SrMn2NAs (Cmcm)

SrMn2NAs was built from CaMn2NP (Cmcm; itself a constructed crystal) by replacing P by As, then replacing Ca by Sr.

The geometry is from PBEsol (our DFT code, 420 eV cutoff) under symmetry constraints. Values from the hybrid HSE06 (our DFT code) follow a separate relaxation.

Computing times, on virtual CPUs of a shared AMD EPYC server
Method | k-points | One run
PBEsol (our DFT code) | 9×9×4 | 2.8 min on 1 CPU
r2SCAN (our DFT code) | 9×9×4 | 2.1 min on 2 CPUs
HSE06 (our DFT code) | 9×9×4 | 1.7 min on 16 CPUs
r2SCAN50 (VASP) | 5×5×3 | not given
HSE06 (VASP) | 5×5×3 | not given
One run is the wall time to compute the 10-atom cell from scratch, at fixed geometry with those k-points, plus any analysis of its bands, orbitals and charges, which differs between methods.

The formation energy's elemental references include antiferromagnetic fcc Mn. Bulk SrMn2NAs was computed with one antiparallel order, which can lower its symmetry. At its relaxed geometry under PBEsol, the parallel order ends about 155 meV per magnetic atom higher, and no other order was tried.

Method | Band gap (eV) | Formation energy (eV/atom) | Volume per atom (Å³)
PBEsol | 0.07 | −0.663 | 14.93
HSE06 | 1.77 | n/a | 18.04

r2SCAN50 typically makes a semiconductor's gap 2.2 eV too wide. The hybrid r2SCAN50 in the program VASP disagrees on the band gap, giving 3.73 eV. r2SCAN in our DFT code disagrees on the formation energy, giving −0.877 eV/atom. PBEsol+DMFT in the program w2dynamics has no result, as its moments came out too far above those with which the cell was relaxed.

At 0 K, PBEsol finds no imaginary vibration at the zone centre.

The crystal is orthorhombic (Cmcm). Its primitive cell in JSON:
{"lattice_angstrom": [[1.9268, -5.4336, 0.0], [1.9268, 5.4336, 0.0], [0.0, 0.0, 7.1303]], "species": ["N", "N", "As", "As", "Sr", "Sr", "Mn", "Mn", "Mn", "Mn"], "fractional": [[0.0, 0.0, 0.0], [0.0, 0.0, 0.5], [0.2682, 0.7318, 0.25], [0.7318, 0.2682, 0.75], [0.5438, 0.4562, 0.25], [0.4562, 0.5438, 0.75], [0.8374, 0.1626, 0.0546], [0.1626, 0.8374, 0.9454], [0.1626, 0.8374, 0.5546], [0.8374, 0.1626, 0.4454]]}